Relaxed structures from a DFT study of the fcc Cu(111) / 7.5 F atoms per nm² / fcc Cu(111) junction

They can include metastable forms and reference structures, such as a clean host or a free molecule. Learned potentials proposed many of the starting structures, and made any amorphous part.

One of the parted halves (Cu67F3), relaxed in r2SCAN with the first 24 atoms held:
70
Lattice="8.7591 0 0 -4.3796 7.5856 0 0 0 32" pbc="T T F"
Cu 2.92 0 6.5
Cu 7.299 0 6.5
Cu 0.73 1.264 6.5
Cu 5.109 1.264 6.5
Cu -1.46 2.529 6.5
Cu 2.92 2.529 6.5
Cu 0.73 3.793 6.5
Cu 5.109 3.793 6.5
Cu -1.46 5.057 6.5
Cu 2.92 5.057 6.5
Cu -3.65 6.321 6.5
Cu 0.73 6.321 6.5
Cu 1.46 0 8.565
Cu 5.839 0 8.565
Cu -0.73 1.264 8.565
Cu 3.65 1.264 8.565
Cu 1.46 2.529 8.565
Cu 5.839 2.529 8.565
Cu -0.73 3.793 8.565
Cu 3.65 3.793 8.565
Cu -2.92 5.057 8.565
Cu 1.46 5.057 8.565
Cu -0.73 6.321 8.565
Cu 3.65 6.321 8.565
Cu 0.007 0.004 10.618
Cu 4.382 0.002 10.627
Cu 2.199 1.26 10.635
Cu 6.575 1.264 10.614
Cu 0.009 2.524 10.632
Cu 4.383 2.53 10.624
Cu -2.182 3.797 10.617
Cu 2.199 3.788 10.624
Cu 0.008 5.052 10.625
Cu 4.391 5.057 10.61
Cu -2.18 6.32 10.626
Cu 2.196 6.324 10.616
Cu 7.314 0.011 12.68
Cu 0.745 1.256 12.704
Cu 5.122 1.268 12.684
Cu -1.457 2.529 12.674
Cu 2.937 2.514 12.699
Cu 0.757 3.785 12.695
Cu 5.128 3.801 12.682
Cu -1.443 5.058 12.691
Cu 2.943 5.063 12.66
Cu -3.638 6.329 12.676
Cu 0.745 6.319 12.671
Cu -1.444 7.579 12.714
Cu -0.708 1.306 14.744
Cu -0.692 3.788 14.719
Cu 3.623 3.788 14.706
Cu 1.466 5.038 14.74
Cu -2.907 5.072 14.736
Cu 3.647 6.324 14.728
Cu 1.441 7.578 14.719
Cu 1.485 0.024 14.79
Cu 3.66 1.239 14.8
Cu 1.483 2.516 14.774
Cu 5.844 2.536 14.755
Cu -0.685 6.309 14.761
Cu 6.508 1.312 16.704
Cu 4.399 2.564 16.722
Cu -2.093 3.754 16.736
Cu 4.329 5.079 16.73
Cu 2.111 6.292 16.667
Cu -2.224 6.365 16.731
Cu -4.35 7.573 16.72
F -1.407 5.108 17.913
F 7.222 0.051 18.051
F 3.82 3.781 18.077

One of the parted halves (Cu48F2), relaxed in r2SCAN with the first 24 atoms held:
50
Lattice="8.7591 0 0 -4.3796 7.5856 0 0 0 32" pbc="T T F"
Cu 4.373 0.007 22.996
Cu 8.753 0.007 22.996
Cu 2.184 1.271 22.996
Cu 6.563 1.271 22.996
Cu -0.006 2.536 22.996
Cu 4.373 2.536 22.996
Cu 2.184 3.8 22.996
Cu 6.563 3.8 22.996
Cu -0.006 5.064 22.996
Cu 4.373 5.064 22.996
Cu -2.196 6.328 22.996
Cu 2.184 6.328 22.996
Cu 1.454 0.007 25.061
Cu 5.833 0.007 25.061
Cu 3.643 1.271 25.061
Cu 8.023 1.271 25.061
Cu 1.454 2.536 25.061
Cu 5.833 2.536 25.061
Cu -0.736 3.8 25.061
Cu 3.643 3.8 25.061
Cu 1.454 5.064 25.061
Cu 5.833 5.064 25.061
Cu -0.736 6.328 25.061
Cu 3.643 6.328 25.061
F 0.686 1.296 17.468
F -2.14 3.781 17.511
Cu 8.004 1.225 18.899
Cu 3.678 1.267 18.938
Cu 5.807 2.477 18.876
Cu 1.51 2.569 18.868
Cu -0.658 3.838 18.893
Cu 3.638 3.804 18.946
Cu -2.945 5.107 18.881
Cu 1.483 5.087 18.929
Cu 3.634 6.299 18.942
Cu -0.69 6.356 18.949
Cu -2.87 7.569 18.872
Cu 1.465 7.57 18.928
Cu 2.91 0.008 20.947
Cu 7.309 0.019 20.947
Cu 0.734 1.274 20.939
Cu 5.122 1.288 20.944
Cu -1.45 2.533 20.915
Cu 2.911 2.535 20.945
Cu 0.725 3.791 20.916
Cu 5.125 3.799 20.945
Cu -1.455 5.054 20.945
Cu -3.629 6.326 20.916
Cu 2.93 5.067 20.976
Cu 0.735 6.327 20.976

One of the parted halves (Cu60F), relaxed in r2SCAN with the first 24 atoms held:
61
Lattice="8.7591 0 0 -4.3796 7.5856 0 0 0 32" pbc="T T F"
Cu 2.92 0 6.5
Cu 7.299 0 6.5
Cu 0.73 1.264 6.5
Cu 5.109 1.264 6.5
Cu -1.46 2.529 6.5
Cu 2.92 2.529 6.5
Cu 0.73 3.793 6.5
Cu 5.109 3.793 6.5
Cu -1.46 5.057 6.5
Cu 2.92 5.057 6.5
Cu -3.65 6.321 6.5
Cu 0.73 6.321 6.5
Cu 1.46 0 8.565
Cu 5.839 0 8.565
Cu -0.73 1.264 8.565
Cu 3.65 1.264 8.565
Cu 1.46 2.529 8.565
Cu 5.839 2.529 8.565
Cu -0.73 3.793 8.565
Cu 3.65 3.793 8.565
Cu -2.92 5.057 8.565
Cu 1.46 5.057 8.565
Cu -0.73 6.321 8.565
Cu 3.65 6.321 8.565
Cu 0.006 0 10.627
Cu 4.375 0 10.629
Cu 2.19 1.263 10.622
Cu 6.577 1.259 10.62
Cu 0.007 2.523 10.621
Cu 4.385 2.528 10.617
Cu -2.18 3.784 10.628
Cu 2.2 3.801 10.628
Cu 0.006 5.057 10.617
Cu 4.386 5.061 10.621
Cu -2.189 6.321 10.622
Cu 2.198 6.326 10.621
Cu 2.909 -0.001 12.698
Cu 7.317 -0.001 12.704
Cu 0.735 1.257 12.703
Cu 5.12 1.264 12.664
Cu -1.442 2.511 12.701
Cu 2.928 2.527 12.663
Cu 0.737 3.792 12.664
Cu 5.117 3.792 12.663
Cu -1.451 5.057 12.664
Cu 2.937 5.073 12.701
Cu -3.645 6.328 12.703
Cu 0.74 6.321 12.663
Cu 5.806 0 14.694
Cu 3.664 1.275 14.711
Cu 5.828 2.531 14.713
Cu 1.483 2.563 14.695
Cu -0.72 3.806 14.715
Cu 3.66 3.779 14.715
Cu -2.897 5.022 14.695
Cu 1.449 5.054 14.714
Cu -0.716 6.309 14.711
Cu -0.764 1.325 14.773
Cu 3.616 6.26 14.773
Cu -2.841 7.585 14.767
F -4.362 7.583 16.14

One of the parted halves (Cu55F4), relaxed in r2SCAN with the first 24 atoms held:
59
Lattice="8.7591 0 0 -4.3796 7.5856 0 0 0 32" pbc="T T F"
Cu 4.373 0.007 22.996
Cu 8.753 0.007 22.996
Cu 2.184 1.271 22.996
Cu 6.563 1.271 22.996
Cu -0.006 2.536 22.996
Cu 4.373 2.536 22.996
Cu 2.184 3.8 22.996
Cu 6.563 3.8 22.996
Cu -0.006 5.064 22.996
Cu 4.373 5.064 22.996
Cu -2.196 6.328 22.996
Cu 2.184 6.328 22.996
Cu 1.454 0.007 25.061
Cu 5.833 0.007 25.061
Cu 3.643 1.271 25.061
Cu 8.023 1.271 25.061
Cu 1.454 2.536 25.061
Cu 5.833 2.536 25.061
Cu -0.736 3.8 25.061
Cu 3.643 3.8 25.061
Cu 1.454 5.064 25.061
Cu 5.833 5.064 25.061
Cu -0.736 6.328 25.061
Cu 3.643 6.328 25.061
F 3.826 3.91 15.538
F 7.235 0.054 15.599
F -1.343 5.159 15.784
F 3.377 0.761 16.593
Cu 4.377 2.52 16.796
Cu 0.045 0.002 16.946
Cu 6.575 1.362 16.913
Cu -2.128 3.81 16.869
Cu 4.44 5.105 16.897
Cu -2.075 6.583 16.896
Cu 2.155 6.283 16.964
Cu 3.64 1.229 18.805
Cu 5.832 2.56 18.844
Cu 1.449 0.03 18.913
Cu 5.846 0 18.907
Cu -0.716 1.314 18.901
Cu 1.462 2.533 18.881
Cu -0.699 3.793 18.893
Cu 3.635 3.789 18.882
Cu 1.472 5.039 18.888
Cu -2.88 5.114 18.871
Cu -0.666 6.295 18.929
Cu 3.654 6.319 18.908
Cu 2.928 0.008 20.925
Cu 0.73 1.273 20.947
Cu 5.104 1.279 20.915
Cu 2.928 2.521 20.909
Cu 7.284 2.539 20.948
Cu 0.736 3.798 20.938
Cu 5.116 3.81 20.926
Cu -1.459 5.059 20.944
Cu 7.308 0.016 20.955
Cu 2.932 5.06 20.954
Cu -3.65 6.326 20.963
Cu 0.744 6.33 20.96

One of the parted halves (Cu67F3), relaxed in r2SCAN with the first 24 atoms held:
70
Lattice="8.7591 0 0 -4.3796 7.5856 0 0 0 32" pbc="T T F"
Cu 2.92 0 6.5
Cu 7.299 0 6.5
Cu 0.73 1.264 6.5
Cu 5.109 1.264 6.5
Cu -1.46 2.529 6.5
Cu 2.92 2.529 6.5
Cu 0.73 3.793 6.5
Cu 5.109 3.793 6.5
Cu -1.46 5.057 6.5
Cu 2.92 5.057 6.5
Cu -3.65 6.321 6.5
Cu 0.73 6.321 6.5
Cu 1.46 0 8.565
Cu 5.839 0 8.565
Cu -0.73 1.264 8.565
Cu 3.65 1.264 8.565
Cu 1.46 2.529 8.565
Cu 5.839 2.529 8.565
Cu -0.73 3.793 8.565
Cu 3.65 3.793 8.565
Cu -2.92 5.057 8.565
Cu 1.46 5.057 8.565
Cu -0.73 6.321 8.565
Cu 3.65 6.321 8.565
Cu 4.385 0.001 10.625
Cu 2.197 1.262 10.623
Cu 6.573 1.267 10.615
Cu 0.002 2.53 10.624
Cu 4.386 2.528 10.629
Cu -2.184 3.794 10.624
Cu 2.194 3.793 10.631
Cu 0.004 5.059 10.632
Cu 4.383 5.058 10.615
Cu -2.181 6.322 10.616
Cu 2.196 6.319 10.615
Cu -4.376 7.583 10.62
Cu 7.305 0.003 12.677
Cu 0.739 1.261 12.671
Cu 5.131 1.264 12.696
Cu -1.459 2.531 12.687
Cu 2.933 2.52 12.687
Cu 0.733 3.79 12.69
Cu 5.124 3.802 12.689
Cu -1.453 5.067 12.695
Cu 2.935 5.063 12.68
Cu -3.633 6.318 12.678
Cu 0.748 6.331 12.687
Cu -1.442 7.578 12.686
Cu 1.492 0.029 14.724
Cu -0.711 1.303 14.724
Cu 3.653 1.273 14.745
Cu 1.463 2.525 14.733
Cu -0.715 3.796 14.747
Cu 3.637 3.771 14.726
Cu 1.457 5.032 14.726
Cu 3.648 6.308 14.712
Cu 5.849 0.003 14.785
Cu 5.821 2.538 14.76
Cu -2.912 5.06 14.783
Cu -0.702 6.308 14.759
Cu 4.379 7.575 16.636
Cu 4.434 0.003 16.747
Cu 6.547 3.828 16.745
Cu 6.595 1.211 16.767
Cu 4.414 5.041 16.765
Cu -2.243 6.311 16.763
Cu 2.166 6.337 16.765
F 2.867 4.954 17.874
F 6.915 2.547 18.086
F -1.239 7.25 18.078

One of the parted halves (Cu48F2), relaxed in r2SCAN with the first 24 atoms held:
50
Lattice="8.7591 0 0 -4.3796 7.5856 0 0 0 32" pbc="T T F"
Cu 4.373 0.007 22.996
Cu 8.753 0.007 22.996
Cu 2.184 1.271 22.996
Cu 6.563 1.271 22.996
Cu -0.006 2.536 22.996
Cu 4.373 2.536 22.996
Cu 2.184 3.8 22.996
Cu 6.563 3.8 22.996
Cu -0.006 5.064 22.996
Cu 4.373 5.064 22.996
Cu -2.196 6.328 22.996
Cu 2.184 6.328 22.996
Cu 1.454 0.007 25.061
Cu 5.833 0.007 25.061
Cu 3.643 1.271 25.061
Cu 8.023 1.271 25.061
Cu 1.454 2.536 25.061
Cu 5.833 2.536 25.061
Cu -0.736 3.8 25.061
Cu 3.643 3.8 25.061
Cu 1.454 5.064 25.061
Cu 5.833 5.064 25.061
Cu -0.736 6.328 25.061
Cu 3.643 6.328 25.061
F 2.209 1.272 17.506
F 6.585 1.274 17.505
Cu -0.689 1.272 18.902
Cu 3.69 1.271 18.904
Cu 1.444 2.613 18.871
Cu 5.823 2.613 18.871
Cu -0.714 3.834 18.949
Cu 3.666 3.834 18.95
Cu -2.898 5.065 18.932
Cu 1.481 5.064 18.932
Cu -0.713 6.295 18.949
Cu 3.666 6.295 18.949
Cu -2.935 7.516 18.87
Cu 1.444 7.516 18.87
Cu 2.923 0.014 20.944
Cu 7.303 0.015 20.943
Cu 0.729 1.271 20.907
Cu 5.108 1.271 20.907
Cu -1.456 2.529 20.944
Cu 2.923 2.529 20.944
Cu 0.745 3.782 20.944
Cu 5.125 3.782 20.944
Cu -3.635 6.347 20.944
Cu 0.745 6.347 20.944
Cu -1.456 5.064 20.976
Cu 2.924 5.065 20.975

One of the parted halves (Cu67F4), relaxed in r2SCAN with the first 24 atoms held:
71
Lattice="8.7591 0 0 -4.3796 7.5856 0 0 0 32" pbc="T T F"
Cu 2.92 0 6.5
Cu 7.299 0 6.5
Cu 0.73 1.264 6.5
Cu 5.109 1.264 6.5
Cu -1.46 2.529 6.5
Cu 2.92 2.529 6.5
Cu 0.73 3.793 6.5
Cu 5.109 3.793 6.5
Cu -1.46 5.057 6.5
Cu 2.92 5.057 6.5
Cu -3.65 6.321 6.5
Cu 0.73 6.321 6.5
Cu 1.46 0 8.565
Cu 5.839 0 8.565
Cu -0.73 1.264 8.565
Cu 3.65 1.264 8.565
Cu 1.46 2.529 8.565
Cu 5.839 2.529 8.565
Cu -0.73 3.793 8.565
Cu 3.65 3.793 8.565
Cu -2.92 5.057 8.565
Cu 1.46 5.057 8.565
Cu -0.73 6.321 8.565
Cu 3.65 6.321 8.565
Cu 0.009 0.007 10.617
Cu 2.198 1.267 10.627
Cu 6.573 1.268 10.607
Cu 0.006 2.533 10.627
Cu 4.373 2.528 10.638
Cu -2.189 3.795 10.616
Cu 2.194 3.792 10.647
Cu 0.01 5.048 10.641
Cu 4.378 5.058 10.612
Cu -2.181 6.323 10.608
Cu 2.198 6.316 10.613
Cu 0.009 7.582 10.617
Cu 0.744 1.274 12.691
Cu 5.129 1.264 12.679
Cu -1.464 2.542 12.665
Cu 2.911 2.523 12.742
Cu 0.744 3.773 12.744
Cu 5.111 3.804 12.681
Cu -1.455 5.066 12.679
Cu 2.935 5.067 12.697
Cu -3.64 6.316 12.655
Cu 0.754 6.322 12.681
Cu -1.432 7.581 12.664
Cu 2.925 7.583 12.656
Cu 3.675 1.258 14.736
Cu 7.988 1.297 14.656
Cu 5.81 2.549 14.735
Cu -0.742 3.807 14.738
Cu 3.647 3.793 14.748
Cu 1.469 5.051 14.746
Cu -0.689 6.304 14.733
Cu 3.67 6.347 14.729
Cu -2.866 7.562 14.654
Cu 5.852 0.003 14.772
Cu -2.917 5.064 14.77
Cu 1.462 2.519 14.883
Cu 0.095 0.16 16.646
Cu 6.555 1.252 16.742
F 1.059 1.85 16.723
Cu 6.505 3.831 16.736
Cu -2.192 6.3 16.736
Cu 0.072 7.55 16.738
Cu 4.435 5.155 16.772
Cu 2.251 6.414 16.769
F 2.908 5.033 17.898
F 6.806 2.558 18.089
F -1.183 7.166 18.082

One of the parted halves (Cu48F), relaxed in r2SCAN with the first 24 atoms held:
49
Lattice="8.7591 0 0 -4.3796 7.5856 0 0 0 32" pbc="T T F"
Cu 4.373 0.007 22.996
Cu 8.753 0.007 22.996
Cu 2.184 1.271 22.996
Cu 6.563 1.271 22.996
Cu -0.006 2.536 22.996
Cu 4.373 2.536 22.996
Cu 2.184 3.8 22.996
Cu 6.563 3.8 22.996
Cu -0.006 5.064 22.996
Cu 4.373 5.064 22.996
Cu -2.196 6.328 22.996
Cu 2.184 6.328 22.996
Cu 1.454 0.007 25.061
Cu 5.833 0.007 25.061
Cu 3.643 1.271 25.061
Cu 8.023 1.271 25.061
Cu 1.454 2.536 25.061
Cu 5.833 2.536 25.061
Cu -0.736 3.8 25.061
Cu 3.643 3.8 25.061
Cu 1.454 5.064 25.061
Cu 5.833 5.064 25.061
Cu -0.736 6.328 25.061
Cu 3.643 6.328 25.061
F 2.195 6.329 17.506
Cu 1.48 0.021 18.911
Cu 5.813 0.073 18.872
Cu -0.699 1.304 18.941
Cu 3.646 1.274 18.918
Cu 1.477 2.52 18.92
Cu 5.856 2.551 18.92
Cu -0.734 3.798 18.918
Cu 3.681 3.768 18.941
Cu 1.433 4.998 18.872
Cu -2.899 5.051 18.911
Cu -0.758 6.329 18.933
Cu 3.734 6.329 18.862
Cu 7.3 0 20.928
Cu 5.123 1.258 20.93
Cu 0.744 3.814 20.93
Cu 2.921 5.072 20.928
Cu 0.741 6.329 20.931
Cu 5.096 6.328 20.923
Cu 2.926 0.007 20.959
Cu 0.735 1.268 20.962
Cu -1.456 2.535 20.961
Cu 2.923 2.537 20.961
Cu 5.115 3.804 20.961
Cu -1.453 5.064 20.959

One of the parted halves (Cu67F2), relaxed in r2SCAN with the first 24 atoms held:
69
Lattice="8.7591 0 0 -4.3796 7.5856 0 0 0 32" pbc="T T F"
Cu 2.92 0 6.5
Cu 7.299 0 6.5
Cu 0.73 1.264 6.5
Cu 5.109 1.264 6.5
Cu -1.46 2.529 6.5
Cu 2.92 2.529 6.5
Cu 0.73 3.793 6.5
Cu 5.109 3.793 6.5
Cu -1.46 5.057 6.5
Cu 2.92 5.057 6.5
Cu -3.65 6.321 6.5
Cu 0.73 6.321 6.5
Cu 1.46 0 8.565
Cu 5.839 0 8.565
Cu -0.73 1.264 8.565
Cu 3.65 1.264 8.565
Cu 1.46 2.529 8.565
Cu 5.839 2.529 8.565
Cu -0.73 3.793 8.565
Cu 3.65 3.793 8.565
Cu -2.92 5.057 8.565
Cu 1.46 5.057 8.565
Cu -0.73 6.321 8.565
Cu 3.65 6.321 8.565
Cu 0.007 0 10.618
Cu 2.199 1.261 10.626
Cu 6.573 1.267 10.614
Cu 0.004 2.529 10.626
Cu 4.382 2.529 10.626
Cu -2.186 3.795 10.623
Cu 2.194 3.789 10.639
Cu 0.009 5.055 10.629
Cu 4.383 5.056 10.614
Cu -2.18 6.321 10.616
Cu 2.196 6.318 10.615
Cu 0.01 7.583 10.624
Cu 7.306 0.005 12.669
Cu 0.743 1.262 12.678
Cu 5.125 1.267 12.684
Cu -1.458 2.534 12.685
Cu 2.935 2.518 12.707
Cu 0.735 3.789 12.709
Cu 5.116 3.8 12.694
Cu -1.444 5.06 12.684
Cu 2.934 5.057 12.681
Cu -3.628 6.318 12.67
Cu 0.754 6.318 12.693
Cu -1.436 7.577 12.684
Cu 1.497 0.026 14.727
Cu -0.711 1.303 14.727
Cu 5.82 2.532 14.75
Cu 3.657 6.319 14.676
Cu 5.834 0.018 14.751
Cu 3.655 1.263 14.771
Cu 1.461 2.515 14.758
Cu -0.72 3.789 14.773
Cu 3.628 3.768 14.767
Cu 1.464 5.02 14.767
Cu -2.886 5.055 14.75
Cu -0.703 6.299 14.751
Cu 6.454 3.827 16.749
Cu 4.37 5.131 16.674
Cu 2.267 6.345 16.676
Cu 0.101 7.503 16.749
Cu 4.381 7.575 16.66
Cu 6.586 1.219 16.762
Cu -2.229 6.306 16.762
F 6.812 2.56 18.11
F -1.175 7.168 18.105

One of the parted halves (Cu48F3), relaxed in r2SCAN with the first 24 atoms held:
51
Lattice="8.7591 0 0 -4.3796 7.5856 0 0 0 32" pbc="T T F"
Cu 4.373 0.007 22.996
Cu 8.753 0.007 22.996
Cu 2.184 1.271 22.996
Cu 6.563 1.271 22.996
Cu -0.006 2.536 22.996
Cu 4.373 2.536 22.996
Cu 2.184 3.8 22.996
Cu 6.563 3.8 22.996
Cu -0.006 5.064 22.996
Cu 4.373 5.064 22.996
Cu -2.196 6.328 22.996
Cu 2.184 6.328 22.996
Cu 1.454 0.007 25.061
Cu 5.833 0.007 25.061
Cu 3.643 1.271 25.061
Cu 8.023 1.271 25.061
Cu 1.454 2.536 25.061
Cu 5.833 2.536 25.061
Cu -0.736 3.8 25.061
Cu 3.643 3.8 25.061
Cu 1.454 5.064 25.061
Cu 5.833 5.064 25.061
Cu -0.736 6.328 25.061
Cu 3.643 6.328 25.061
F 6.549 1.291 17.514
F 2.922 2.522 17.473
F 0.043 5.041 17.513
Cu -0.661 1.244 18.876
Cu 3.654 1.241 18.902
Cu 1.449 2.514 18.899
Cu 5.833 2.603 18.898
Cu -0.736 3.779 18.92
Cu 3.684 3.839 18.877
Cu 1.534 5.082 18.897
Cu -0.77 6.366 18.882
Cu -2.929 7.555 18.948
Cu 1.462 7.565 18.92
Cu -2.928 5.084 18.957
Cu 3.687 6.323 18.959
Cu 2.944 0.003 20.93
Cu 0.722 1.284 20.925
Cu 5.108 1.274 20.934
Cu -1.454 2.543 20.926
Cu 0.741 3.794 20.933
Cu 5.112 3.785 20.931
Cu 2.914 5.053 20.93
Cu 0.743 6.331 20.926
Cu 7.299 0.015 20.959
Cu 2.926 2.536 20.953
Cu -1.445 5.064 20.959
Cu -3.64 6.335 20.99
